Relaxed crystal structures

NaCaCrH6 (F-43m), relaxed in r2SCAN:
{"group": "F-43m", "cell": {"a": 7.234}, "sites": [["Na", "4a", 0, 0, 0], ["Ca", "4b", 0.5, 0.5, 0.5], ["Cr", "4c", 0.25, 0.25, 0.25], ["H", "24g", 0.0146, 0.25, 0.25]]}

Na2CrCl4 (P21/c), relaxed in r2SCAN:
{"group": "P2_1/c", "cell": {"a": 3.95, "b": 11.504, "c": 6.934, "beta": 92.5}, "sites": [["Cr", "2a", 0, 0, 0], ["Na", "4e", 0.483, 0.318, 0.0953], ["Cl", "4e", 0.4372, 0.0475, 0.2419], ["Cl", "4e", 0.9883, 0.1959, 0.8852]]}

NaCrON (Pna21), relaxed in r2SCAN:
{"group": "Pna2_1", "cell": {"a": 5.548, "b": 7.171, "c": 5.318}, "sites": [["Na", "4a", 0.4337, 0.1209, 0.489], ["Cr", "4a", 0.0631, 0.1209, -0.0009], ["N", "4a", 0.0316, 0.0762, 0.3259], ["O", "4a", 0.3859, 0.166, 0.9247]]}

NaCrH4 (P21/c), relaxed in r2SCAN:
{"group": "P2_1/c", "cell": {"a": 6.794, "b": 4.474, "c": 4.72, "beta": 126.7}, "sites": [["Cr", "2a", 0, 0, 0], ["Na", "2b", 0.5, 0, 0], ["H", "4e", 0.087, 0.1946, 0.3746], ["H", "4e", 0.3041, 0.9266, 0.242]]}

Na3Cr2H9 (P-3m1), relaxed in r2SCAN:
{"group": "P-3m1", "cell": {"a": 5.138, "c": 6.401}, "sites": [["Na", "1a", 0, 0, 0], ["Na", "2d", "1/3", "2/3", 0.3685], ["Cr", "2d", "1/3", "2/3", 0.8521], ["H", "3e", 0.5, 0, 0], ["H", "6i", 0.1843, 0.8157, 0.695]]}

NaFeCrO5 (C2/c), relaxed in r2SCAN:
{"group": "C2/c", "cell": {"a": 6.797, "b": 8.87, "c": 6.897, "beta": 112.05}, "sites": [["Fe", "4a", 0, 0, 0], ["Na", "4e", 0.5, 0.1789, 0.75], ["Cr", "4e", 0.5, 0.1748, 0.25], ["O", "4e", 0, 0.0634, 0.25], ["O", "8f", 0.6825, 0.0658, 0.4146], ["O", "8f", 0.8967, 0.2148, 0.8807]]}

NaCrH4 (C2/c), relaxed in r2SCAN:
{"group": "C2/c", "cell": {"a": 11.464, "b": 4.387, "c": 4.779, "beta": 106.71}, "sites": [["Na", "4e", 0, 0.2408, 0.25], ["Cr", "4c", 0.25, 0.25, 0], ["H", "8f", 0.0973, 0.3035, 0.9118], ["H", "8f", 0.2138, 0.0699, 0.6658]]}

NaCrH4 (Cm), relaxed in r2SCAN:
{"group": "Cm", "cell": {"a": 6.671, "b": 6.561, "c": 5.835, "beta": 107.52}, "sites": [["Cr", "4b", 0, 0.2501, 0], ["Na", "2a", 0.3695, 0, 0.4565], ["Na", "2a", 0.8626, 0, 0.4181], ["H", "2a", 0.0764, 0, 0.0544], ["H", "2a", 0.4231, 0, 0.9491], ["H", "4b", 0.2519, 0.3138, 0.0076], ["H", "4b", 0.0764, 0.2672, 0.3093], ["H", "4b", 0.9279, 0.2307, 0.6998]]}

NaCr2O5 (C2/c), relaxed in r2SCAN:
{"group": "C2/c", "cell": {"a": 6.617, "b": 8.729, "c": 6.936, "beta": 112.86}, "sites": [["Cr", "4a", 0, 0, 0], ["Na", "4e", 0.5, 0.1753, 0.75], ["Cr", "4e", 0.5, 0.1785, 0.25], ["O", "4e", 0, 0.0633, 0.25], ["O", "8f", 0.6902, 0.0643, 0.418], ["O", "8f", 0.8964, 0.2068, 0.8835]]}

NaCrO(SO4) (C2/c), relaxed in r2SCAN:
{"group": "C2/c", "cell": {"a": 6.617, "b": 8.499, "c": 6.955, "beta": 114.92}, "sites": [["Cr", "4a", 0, 0, 0], ["Na", "4e", 0.5, 0.1728, 0.75], ["S", "4e", 0.5, 0.1801, 0.25], ["O", "4e", 0, 0.0715, 0.25], ["O", "8f", 0.6714, 0.0764, 0.4054], ["O", "8f", 0.9013, 0.2212, 0.8646]]}
